Relaxed structures from a DFT study of one Kr atom in amorphous SiBCN with 8% H (modelled as Si28B24N54C8H10)

They can include metastable forms, forms that only their symmetry keeps from distorting, and reference structures, such as a clean host or a free molecule. Many lattices were held, and may come from another functional. Learned potentials proposed many of the starting structures, and made any amorphous part.

A cell of the film with one added Kr (24 B, 8 C, 10 H, 1 Kr, 54 N and 28 Si atoms), relaxed in r2SCAN+rVV10:
125
Lattice="10.9012 0.1096 -0.1954 0.1128 10.5023 0.195 -0.1975 0.1943 11.1791" pbc="T T T"
N 1.039 0.606 0.021
B 2.412 1.276 0.053
N 5.044 4.013 0.107
B 7.344 7.071 0.068
N 0.269 7.5 0.242
Si 7.787 1.977 0.294
Si 3.385 3.797 0.507
B 9.845 7.275 0.634
N 10.805 3.089 0.709
N 7.601 3.627 0.703
B 1.63 7.652 0.797
Si 3.539 9.704 0.881
Si 10.01 1.463 0.953
N 2.735 2.324 1.022
H 8.478 4.038 1.016
N 7.009 6.08 1.055
N 5.233 9.844 1.128
Si 6.281 4.539 1.245
B 6.138 8.716 1.156
B 1.152 10.515 1.592
N 3.134 4.909 1.72
N 8.517 1.609 1.831
N 10.686 0.158 1.853
B 1.864 5.537 1.907
N 9.537 6.858 2.018
N 1.957 7.005 2.025
B 0.345 3.454 2.19
N 0.672 4.884 2.272
N 6.915 8.314 2.329
C 2.556 10.408 2.323
Si 7.834 6.825 2.366
Si 2.378 1.898 2.617
C 5.632 4.37 3.03
Si 10.691 6.072 3.134
H 6.933 9.003 3.077
B 8.42 1.916 3.218
Si 3.823 4.512 3.194
Si 10.706 0.817 3.447
C 0.616 2.376 3.371
N 3.449 2.781 3.617
Si 2.304 7.118 3.69
N 7.684 5.875 3.759
N 7.765 3.039 3.944
B 6.312 5.389 4.019
N 9.078 0.938 4.127
Si 2.892 9.991 4.06
Si 6.038 2.764 4.224
N 0.66 7.214 4.193
N 3.027 5.64 4.257
N 3.284 8.37 4.274
Si 8.497 4.489 4.442
C 10.281 4.744 4.509
N 1.254 10.416 4.663
N 6.438 0.979 4.756
N 3.873 0.368 4.919
H 4.01 8.11 4.936
B 7.973 0.507 5.028
H 9.35 7.068 5.046
B 3.411 3.022 5.066
Si 0.547 3.134 5.127
B 5.29 0.254 5.385
N 5.912 5.601 5.366
N 4.813 3.352 5.505
B 0.729 9.656 5.614
N 2.177 3.551 5.702
B 0.489 7.311 5.67
H 3.309 0.285 5.782
Si 2.534 5.258 5.916
N 9.958 6.906 5.863
B 4.929 4.73 5.983
B 9.904 5.376 5.975
N 8.257 4.934 6.214
N 1.565 6.601 6.382
Si 7.042 6.245 6.541
N 7.622 7.849 6.463
N 0.045 2.048 6.558
C 0.224 8.848 6.594
C 8.548 10.261 6.551
Si 9.368 8.344 6.838
N 5.544 9.971 6.819
N 3.96 5.338 6.874
Si 9.608 1.095 6.989
B 8.889 3.888 7.131
N 8.517 2.479 7.232
C 10.333 4.483 7.239
H 7.524 2.251 7.272
Si 7.122 9.338 7.258
H 2.455 0.828 7.781
B 0.063 2.973 7.755
B 1.564 6.66 7.784
N 2.692 10.315 7.915
N 6.186 6.06 8.049
Si 4.497 6.403 8.129
Si 1.083 9.505 8.121
Si 4.348 9.719 8.097
N 10.613 0.256 8.299
H 6.208 5.077 8.325
N 1.626 5.315 8.332
N 4.118 8.066 8.383
B 0.191 5.046 8.529
N 9.531 7.875 8.568
C 1.386 7.796 8.852
N 7.293 8.868 8.943
N 0.131 2.689 9.242
Kr 8.051 4.449 9.382
B 8.442 8.139 9.443
B 2.451 5.155 9.47
N 5.261 10.14 9.498
N 3.616 6.034 9.598
Si 10.555 1.247 9.697
N 10.65 5.513 9.69
Si 3.002 7.704 9.73
Si -0.078 7.164 9.774
B 6.213 9.085 9.827
N 2.049 4.262 10.481
H 4.806 4.899 10.519
N 9.042 1.442 10.618
Si 0.323 3.899 10.557
Si 4.951 0.577 10.687
N 3.255 0.749 10.659
N 6.077 1.813 10.842
N 8.511 7.593 10.843
H 5.566 2.742 10.866
N 6.143 8.28 11.027
N 2.632 8.494 11.27

A cell of the film with one added Kr (24 B, 8 C, 10 H, 1 Kr, 54 N and 28 Si atoms), relaxed in r2SCAN+rVV10:
125
Lattice="10.9703 0.2068 0.0665 0.2069 11.0566 -0.1775 0.0675 -0.1808 11.4606" pbc="T T T"
Si 3.738 2.143 0.037
B 9.992 6.784 -0.014
H 2.227 0.415 0.107
B 4.809 7.313 0.116
Si 7.474 7.032 0.256
H 7.696 10.568 0.488
N 8.967 4.262 0.583
N 1.978 6.041 0.645
N 6.881 2.056 0.849
Si 3.363 5.003 0.849
N 4.84 5.977 0.89
B 10.238 4.786 1.128
N 10.473 6.231 1.267
Si 7.925 3.245 1.392
N 0.11 3.499 1.541
B 0.888 6.046 1.63
N 4.137 2.099 1.712
B 6.083 5.569 1.651
B 1.418 3.31 2.039
C 7.252 6.522 1.98
Kr 0.891 9.487 1.954
Si 5.745 2.321 2.096
N 6.366 4.065 2.172
N 2.78 4.204 2.285
N 8.907 2.524 2.63
H 1.528 1.235 2.729
N 1.869 2.182 2.681
B 10.108 3.369 2.708
B 3.263 2.721 2.832
H 4.316 9.847 2.8
N 1.196 5.812 3.067
H 6.665 4.317 3.157
B 2.594 5.388 3.238
N 4.492 10.68 3.363
C 6.221 1.432 3.646
B 5.942 10.998 3.583
N 10.213 4.312 3.747
Si 7.245 6.717 3.832
Si 8.071 1.717 3.946
B 0.514 4.87 3.956
N 5.546 7.364 4.043
N 3.749 2.975 4.251
N 3.538 5.649 4.322
N 6.642 10.02 4.39
N 8.639 0.178 4.486
N 7.332 5.079 4.504
B 4.724 6.36 4.738
B 3.981 10.588 4.734
Si 8.898 4.395 4.824
H 9.532 0.284 4.97
Si 4.945 2.025 4.952
Si 5.519 8.788 4.986
B 7.92 10.384 5.035
N 1.301 4.328 5.092
N 8.29 2.818 5.257
Si 3.013 4.189 5.277
N 8.182 7.323 5.304
N 3.786 9.276 5.31
H 8.427 8.302 5.414
N 4.03 0.711 5.748
N 9.852 5.373 5.929
Si 6.462 4.749 6.004
N 5.307 6.022 6.073
C 5.835 2.998 6.207
B 7.298 2.447 6.301
Si 0.206 4.249 6.405
N 8.249 9.948 6.383
H 9.105 10.369 6.74
Si 8.802 6.406 6.766
C 5.747 8.587 6.796
N 10.427 3 7.01
N 3.321 4.09 7.008
B 3.668 0.698 7.13
B 5.643 7.055 7.071
Si 3.928 9.08 7.056
C 7.69 4.937 7.432
N 7.87 1.933 7.497
Si 4.685 3.157 7.65
Si 7.035 9.61 7.595
H 0.609 0.982 7.746
Si 8.853 3.341 7.736
N 3.298 10.629 7.706
C 0.953 4.703 8.043
N 4.052 1.635 8.147
B 2.513 4.761 8.069
N 9.65 7.131 8.148
N 3.431 7.909 8.226
N 6.324 0.123 8.321
N 5.548 6.538 8.445
Si 0.16 2.929 8.539
B 7.231 1.247 8.566
B 4.13 6.639 8.636
N 0.907 1.332 8.665
Si 6.575 5.239 8.94
Si 10.99 6.299 8.97
N 7.555 8.865 9.078
Si 4.842 0.371 9.181
C 5.43 3.787 9.23
N 9.548 3.418 9.305
C 3.263 5.469 9.31
Si 2.025 0.22 9.352
Si 9.094 8.254 9.449
N 10.399 9.417 9.465
B 0.782 8.777 9.614
H 10.183 10.406 9.559
N 1.008 7.32 9.716
Si 3.483 8.837 9.735
N 1.924 9.669 9.755
N 4.865 9.858 9.788
N 7.302 1.8 9.903
B 6.045 2.521 9.903
B 4.099 4.282 9.91
Si 8.995 4.58 10.423
N 7.516 5.493 10.358
N 10.343 5.632 10.388
Si 6.402 9.264 10.394
Si 2.316 6.54 10.542
N 5.193 1.463 10.568
N 2.574 0.924 10.865
N 3.626 7.646 10.96
B 6.726 0.993 11.136
N 3.563 3.621 11.097
N 9.046 7.621 11.146
N 6.132 7.803 11.285
N 7.053 10.59 11.25

A cell of the film with one added Kr (24 B, 8 C, 10 H, 1 Kr, 54 N and 28 Si atoms), relaxed in r2SCAN+rVV10:
125
Lattice="10.9703 0.2068 0.0665 0.2069 11.0566 -0.1775 0.0675 -0.1808 11.4606" pbc="T T T"
Si 3.738 2.143 0.034
B 9.991 6.783 -0.015
H 2.229 0.415 0.102
B 4.808 7.311 0.114
Si 7.474 7.031 0.255
H 7.702 10.569 0.482
N 8.967 4.261 0.581
N 1.977 6.042 0.642
N 6.88 2.057 0.846
Si 3.362 5.003 0.846
N 4.839 5.977 0.889
B 10.238 4.785 1.126
N 10.473 6.23 1.266
Si 7.923 3.245 1.391
N 0.109 3.498 1.54
B 6.082 5.568 1.649
B 0.887 6.046 1.628
N 4.136 2.099 1.71
B 1.417 3.31 2.038
C 7.251 6.521 1.978
Si 5.744 2.32 2.095
N 6.364 4.064 2.171
N 2.779 4.204 2.282
N 8.904 2.527 2.63
H 1.523 1.24 2.745
N 1.869 2.184 2.682
B 10.106 3.37 2.707
B 3.264 2.723 2.831
H 4.328 9.838 2.808
N 1.196 5.811 3.063
H 6.664 4.316 3.156
B 2.594 5.388 3.236
N 4.497 10.68 3.36
C 6.221 1.433 3.645
B 5.946 10.999 3.583
N 10.212 4.313 3.746
Si 7.243 6.716 3.83
Si 8.071 1.72 3.947
B 0.514 4.869 3.953
N 5.547 7.366 4.042
N 3.75 2.979 4.249
N 3.537 5.653 4.319
N 6.648 10.022 4.391
N 8.641 0.185 4.493
N 7.331 5.079 4.502
B 4.724 6.362 4.736
B 3.991 10.59 4.733
Si 8.897 4.397 4.823
Si 4.945 2.028 4.949
H 9.532 0.293 4.98
Si 5.532 8.788 4.989
B 7.924 10.387 5.038
N 1.301 4.331 5.09
N 8.289 2.821 5.258
Si 3.013 4.193 5.275
N 8.174 7.322 5.307
N 3.807 9.28 5.312
H 8.416 8.302 5.418
Kr 0.551 8.589 5.47
N 4.03 0.715 5.746
N 9.851 5.375 5.927
Si 6.462 4.749 6.002
N 5.307 6.022 6.071
C 5.834 2.999 6.206
B 7.296 2.447 6.3
Si 0.204 4.25 6.402
N 8.25 9.95 6.386
H 9.112 10.36 6.741
Si 8.797 6.403 6.767
C 5.756 8.583 6.799
N 10.425 2.999 7.006
N 3.321 4.094 7.005
B 3.671 0.702 7.127
B 5.647 7.052 7.071
Si 3.941 9.079 7.057
C 7.688 4.934 7.431
N 7.867 1.931 7.495
Si 4.685 3.16 7.647
Si 7.038 9.611 7.597
H 0.603 0.974 7.743
Si 8.852 3.339 7.733
N 3.314 10.63 7.71
C 0.952 4.702 8.04
N 4.049 1.641 8.144
B 2.512 4.761 8.066
N 9.642 7.123 8.152
N 3.435 7.908 8.223
N 6.318 0.123 8.318
N 5.549 6.535 8.444
Si 0.159 2.926 8.534
B 7.228 1.246 8.564
B 4.132 6.637 8.634
N 0.905 1.328 8.659
Si 6.576 5.237 8.939
Si 10.987 6.295 8.967
N 7.555 8.867 9.081
Si 4.834 0.368 9.177
C 5.43 3.786 9.229
Si 2.024 0.219 9.349
N 9.548 3.416 9.303
C 3.263 5.468 9.307
Si 9.092 8.251 9.448
N 10.399 9.413 9.453
B 0.781 8.774 9.604
H 10.183 10.4 9.557
N 1.009 7.317 9.707
Si 3.483 8.835 9.733
N 1.923 9.667 9.751
N 4.865 9.857 9.791
N 7.3 1.798 9.901
B 6.044 2.519 9.901
B 4.099 4.281 9.908
Si 8.996 4.578 10.422
N 7.518 5.491 10.356
N 10.344 5.63 10.388
Si 6.401 9.264 10.396
Si 2.315 6.538 10.537
N 5.191 1.461 10.565
N 2.572 0.925 10.861
N 3.626 7.644 10.957
B 6.723 0.993 11.134
N 3.562 3.621 11.094
N 9.047 7.62 11.145
N 6.131 7.801 11.284
N 7.051 10.59 11.252

A cell of the film with one added Kr (24 B, 8 C, 10 H, 1 Kr, 54 N and 28 Si atoms), relaxed in r2SCAN+rVV10:
125
Lattice="10.9703 0.2068 0.0665 0.2069 11.0566 -0.1775 0.0675 -0.1808 11.4606" pbc="T T T"
Si 3.743 2.164 0.029
B 9.995 6.803 -0.021
H 2.239 0.434 0.101
B 4.812 7.331 0.11
Si 7.478 7.05 0.249
H 7.71 10.594 0.474
N 8.97 4.281 0.576
N 1.98 6.062 0.636
N 6.88 2.08 0.838
Si 3.366 5.024 0.84
N 4.843 5.996 0.884
B 10.241 4.805 1.12
N 10.476 6.25 1.26
Si 7.926 3.265 1.385
N 0.112 3.518 1.535
B 6.086 5.588 1.645
B 0.89 6.066 1.622
N 4.139 2.119 1.705
B 1.421 3.331 2.033
C 7.255 6.541 1.973
Si 5.747 2.341 2.089
N 6.368 4.085 2.167
N 2.782 4.225 2.277
N 8.906 2.547 2.625
H 1.526 1.26 2.739
N 1.872 2.204 2.678
B 10.108 3.391 2.702
B 3.267 2.744 2.825
H 4.334 9.855 2.808
N 1.2 5.832 3.057
H 6.668 4.337 3.151
B 2.598 5.409 3.229
N 4.502 10.698 3.359
C 6.225 1.455 3.64
B 5.951 11.02 3.58
N 10.216 4.334 3.74
Si 7.248 6.738 3.824
Si 8.074 1.741 3.943
B 0.517 4.891 3.947
N 5.551 7.389 4.036
N 3.753 3.002 4.243
N 3.541 5.675 4.311
N 6.654 10.044 4.389
N 8.646 0.207 4.492
N 7.336 5.101 4.496
B 4.728 6.385 4.73
B 3.996 10.611 4.732
Si 8.9 4.419 4.817
Si 4.948 2.051 4.944
H 9.535 0.32 4.983
Si 5.537 8.809 4.986
B 7.93 10.41 5.037
N 1.304 4.355 5.085
N 8.293 2.844 5.253
Si 3.017 4.217 5.268
N 8.18 7.343 5.3
N 3.812 9.302 5.313
H 8.422 8.324 5.412
Kr 0.558 8.622 5.517
N 4.033 0.739 5.741
N 9.855 5.397 5.922
Si 6.466 4.771 5.995
N 5.311 6.043 6.064
C 5.837 3.023 6.199
B 7.299 2.47 6.294
Si 0.208 4.271 6.397
N 8.256 9.97 6.384
H 9.118 10.378 6.74
Si 8.801 6.425 6.761
C 5.764 8.601 6.795
N 10.43 3.019 7
N 3.325 4.122 6.997
B 3.678 0.731 7.123
B 5.652 7.071 7.066
Si 3.953 9.099 7.057
C 7.692 4.955 7.425
N 7.869 1.95 7.489
Si 4.688 3.188 7.641
Si 7.042 9.632 7.594
H 0.607 0.994 7.737
Si 8.855 3.357 7.727
N 3.341 10.655 7.718
C 0.955 4.722 8.035
N 4.05 1.673 8.137
B 2.515 4.785 8.06
N 9.645 7.144 8.148
N 3.44 7.929 8.22
N 6.314 0.143 8.307
N 5.553 6.554 8.439
Si 0.164 2.947 8.528
B 7.226 1.265 8.556
B 4.136 6.657 8.629
N 0.909 1.347 8.653
Si 6.58 5.257 8.934
Si 10.99 6.316 8.962
N 7.559 8.891 9.079
Si 4.826 0.384 9.163
C 5.434 3.808 9.224
Si 2.027 0.241 9.35
N 9.552 3.435 9.297
C 3.266 5.489 9.302
Si 9.096 8.273 9.444
N 10.403 9.434 9.448
B 0.785 8.795 9.599
H 10.187 10.422 9.552
N 1.013 7.338 9.701
Si 3.488 8.855 9.73
N 1.927 9.688 9.743
N 4.869 9.876 9.792
N 7.301 1.817 9.893
B 6.044 2.537 9.893
B 4.103 4.302 9.902
Si 9 4.598 10.416
N 7.522 5.512 10.351
N 10.348 5.65 10.383
Si 6.404 9.285 10.394
Si 2.318 6.558 10.533
N 5.192 1.478 10.556
N 2.573 0.948 10.86
N 3.628 7.663 10.954
B 6.722 1.013 11.127
N 3.566 3.641 11.089
N 9.051 7.64 11.14
N 7.053 10.612 11.25
N 6.135 7.82 11.28

A cell of the film with one added Kr (24 B, 8 C, 10 H, 1 Kr, 54 N and 28 Si atoms), relaxed in r2SCAN+rVV10:
125
Lattice="10.9703 0.2068 0.0665 0.2069 11.0566 -0.1775 0.0675 -0.1808 11.4606" pbc="T T T"
Si 3.692 2.126 0.031
B 9.949 6.772 -0.021
H 2.16 0.412 0.114
B 4.765 7.306 0.118
Si 7.431 7.021 0.253
H 7.623 10.554 0.518
N 8.924 4.252 0.578
N 1.936 6.026 0.642
N 6.832 2.052 0.835
Si 3.325 4.997 0.846
N 4.798 5.97 0.89
B 10.195 4.777 1.12
N 10.432 6.221 1.261
Si 7.883 3.233 1.384
N 11.038 3.696 1.598
B 6.041 5.562 1.647
B 0.845 6.033 1.627
N 4.086 2.06 1.719
Kr 0.884 9.555 1.946
B 1.374 3.306 2.032
C 7.214 6.507 1.976
Si 5.704 2.319 2.089
N 6.316 4.056 2.165
N 2.74 4.19 2.278
N 8.866 2.508 2.618
N 1.818 2.18 2.686
B 10.064 3.355 2.698
H 1.431 1.252 2.764
B 3.215 2.728 2.834
H 3.802 0.244 2.867
N 1.153 5.794 3.063
H 6.614 4.304 3.152
B 2.551 5.375 3.238
N 4.47 10.681 3.353
C 6.18 1.427 3.627
B 5.881 10.988 3.563
N 10.169 4.294 3.74
Si 7.202 6.697 3.829
Si 8.023 1.7 3.932
B 0.47 4.851 3.952
N 5.506 7.333 4.041
N 3.712 2.967 4.243
N 3.491 5.633 4.322
N 6.56 10.026 4.412
N 8.572 0.158 4.48
N 7.29 5.058 4.499
B 4.684 6.335 4.737
B 3.93 10.591 4.744
Si 8.854 4.374 4.819
Si 4.9 2.001 4.946
H 9.468 0.25 4.959
Si 5.469 8.762 4.968
B 7.845 10.377 5.04
N 1.256 4.307 5.088
N 8.247 2.796 5.248
Si 2.969 4.175 5.276
N 8.141 7.303 5.3
N 3.755 9.285 5.312
H 8.371 8.287 5.415
N 3.929 0.723 5.754
N 9.808 5.352 5.923
Si 6.421 4.726 6
N 5.263 5.994 6.072
C 5.79 2.974 6.204
B 7.255 2.424 6.293
Si 0.161 4.229 6.401
N 8.197 9.926 6.377
H 9.067 10.324 6.725
Si 8.758 6.387 6.759
C 5.703 8.561 6.784
N 10.382 2.98 7.008
N 3.277 4.074 7.004
B 3.597 0.699 7.141
B 5.599 7.032 7.066
Si 3.898 9.069 7.059
C 7.647 4.916 7.428
N 7.826 1.911 7.49
Si 4.642 3.142 7.647
Si 6.986 9.59 7.588
Si 8.807 3.321 7.733
N 3.26 10.616 7.72
H 0.551 0.957 7.754
C 0.909 4.684 8.039
B 2.469 4.742 8.066
N 9.605 7.113 8.142
N 3.998 1.629 8.155
N 3.389 7.897 8.223
N 6.268 0.106 8.307
N 5.504 6.52 8.442
Si 0.114 2.911 8.537
B 7.182 1.226 8.556
B 4.087 6.624 8.634
N 0.856 1.312 8.668
Si 6.532 5.223 8.936
Si 10.945 6.282 8.963
N 7.508 8.851 9.073
Si 4.789 0.352 9.174
C 5.388 3.771 9.227
N 9.502 3.4 9.303
C 3.219 5.45 9.308
Si 1.974 0.201 9.359
Si 9.047 8.239 9.441
N 10.355 9.4 9.453
B 0.737 8.758 9.608
H 10.138 10.386 9.571
N 0.966 7.302 9.708
Si 3.439 8.822 9.735
N 1.876 9.651 9.758
N 4.821 9.843 9.79
N 7.253 1.779 9.893
B 5.999 2.502 9.898
B 4.061 4.266 9.909
Si 8.951 4.567 10.417
N 7.473 5.479 10.353
N 10.299 5.617 10.383
Si 6.359 9.25 10.394
Si 2.273 6.524 10.537
N 5.144 1.444 10.562
N 2.521 0.912 10.87
N 3.583 7.628 10.954
B 6.685 0.977 11.129
N 3.532 3.607 11.103
N 9.004 7.608 11.139
N 7.016 10.577 11.245
N 6.09 7.79 11.282

A cell of the film with one added Kr (24 B, 8 C, 10 H, 1 Kr, 54 N and 28 Si atoms), relaxed in r2SCAN+rVV10:
125
Lattice="10.9703 0.2068 0.0665 0.2069 11.0566 -0.1775 0.0675 -0.1808 11.4606" pbc="T T T"
Si 3.779 2.127 0.031
B 10.037 6.775 -0.02
H 2.26 0.402 0.112
B 4.852 7.308 0.119
Si 7.518 7.022 0.253
H 7.719 10.559 0.509
N 9.011 4.255 0.579
N 2.023 6.028 0.642
N 6.92 2.054 0.836
Si 3.411 4.998 0.844
N 4.884 5.971 0.889
B 10.282 4.779 1.121
N 10.519 6.224 1.262
Si 7.971 3.235 1.385
N 0.155 3.493 1.533
B 6.127 5.562 1.646
B 0.933 6.035 1.627
N 4.173 2.061 1.719
B 1.461 3.308 2.033
C 7.3 6.507 1.976
Kr 1.028 9.526 2.007
Si 5.792 2.321 2.089
N 6.403 4.058 2.165
N 2.827 4.191 2.278
N 8.953 2.511 2.619
N 1.905 2.181 2.686
B 10.152 3.358 2.699
H 1.518 1.252 2.76
B 3.302 2.729 2.834
H 3.89 0.246 2.865
N 1.241 5.796 3.063
H 6.7 4.305 3.153
B 2.639 5.377 3.238
N 4.558 10.682 3.351
C 6.267 1.429 3.627
B 5.968 10.989 3.562
N 10.257 4.297 3.741
Si 7.29 6.698 3.829
Si 8.111 1.703 3.933
B 0.558 4.854 3.953
N 5.593 7.334 4.04
N 3.798 2.968 4.244
N 3.578 5.635 4.322
N 6.647 10.028 4.411
N 8.659 0.161 4.482
N 7.377 5.059 4.499
B 4.771 6.337 4.736
B 4.018 10.592 4.742
Si 8.941 4.377 4.82
Si 4.987 2.003 4.946
H 9.555 0.253 4.962
Si 5.556 8.764 4.967
B 7.933 10.38 5.04
N 1.344 4.311 5.089
N 8.334 2.799 5.249
Si 3.057 4.177 5.276
N 8.228 7.304 5.299
N 3.842 9.286 5.31
H 8.459 8.288 5.412
N 4.015 0.724 5.753
N 9.895 5.354 5.925
Si 6.507 4.728 6
N 5.35 5.996 6.072
C 5.877 2.976 6.204
B 7.342 2.426 6.293
Si 0.248 4.231 6.402
N 8.284 9.927 6.377
H 9.155 10.322 6.725
Si 8.844 6.389 6.76
C 5.789 8.563 6.784
N 10.469 2.982 7.008
N 3.364 4.075 7.005
B 3.683 0.7 7.141
B 5.685 7.034 7.066
Si 3.983 9.071 7.058
C 7.734 4.919 7.429
N 7.913 1.914 7.491
Si 4.729 3.144 7.647
Si 7.073 9.592 7.588
Si 8.894 3.323 7.734
N 3.344 10.617 7.718
H 0.644 0.964 7.754
C 0.996 4.687 8.04
B 2.555 4.744 8.066
N 9.692 7.115 8.142
N 4.085 1.63 8.155
N 3.475 7.898 8.222
N 6.356 0.107 8.31
N 5.591 6.522 8.442
Si 0.2 2.914 8.538
B 7.269 1.228 8.556
B 4.173 6.626 8.634
N 0.945 1.316 8.67
Si 6.619 5.225 8.936
Si 11.032 6.284 8.964
N 7.594 8.852 9.073
Si 4.877 0.354 9.175
C 5.475 3.773 9.228
N 9.589 3.403 9.304
C 3.306 5.453 9.308
Si 2.061 0.203 9.359
Si 9.134 8.241 9.442
N 10.442 9.402 9.454
B 0.824 8.76 9.609
H 10.226 10.389 9.565
N 1.053 7.304 9.709
Si 3.526 8.823 9.734
N 1.964 9.653 9.759
N 4.908 9.845 9.79
N 7.341 1.781 9.893
B 6.087 2.505 9.898
B 4.147 4.267 9.909
Si 9.038 4.57 10.418
N 7.56 5.482 10.354
N 10.386 5.62 10.384
Si 6.446 9.252 10.395
Si 2.36 6.526 10.537
N 5.232 1.447 10.563
N 2.61 0.909 10.871
N 3.671 7.63 10.954
B 6.774 0.98 11.128
N 3.615 3.607 11.102
N 9.091 7.611 11.141
N 7.104 10.58 11.243
N 6.177 7.793 11.284
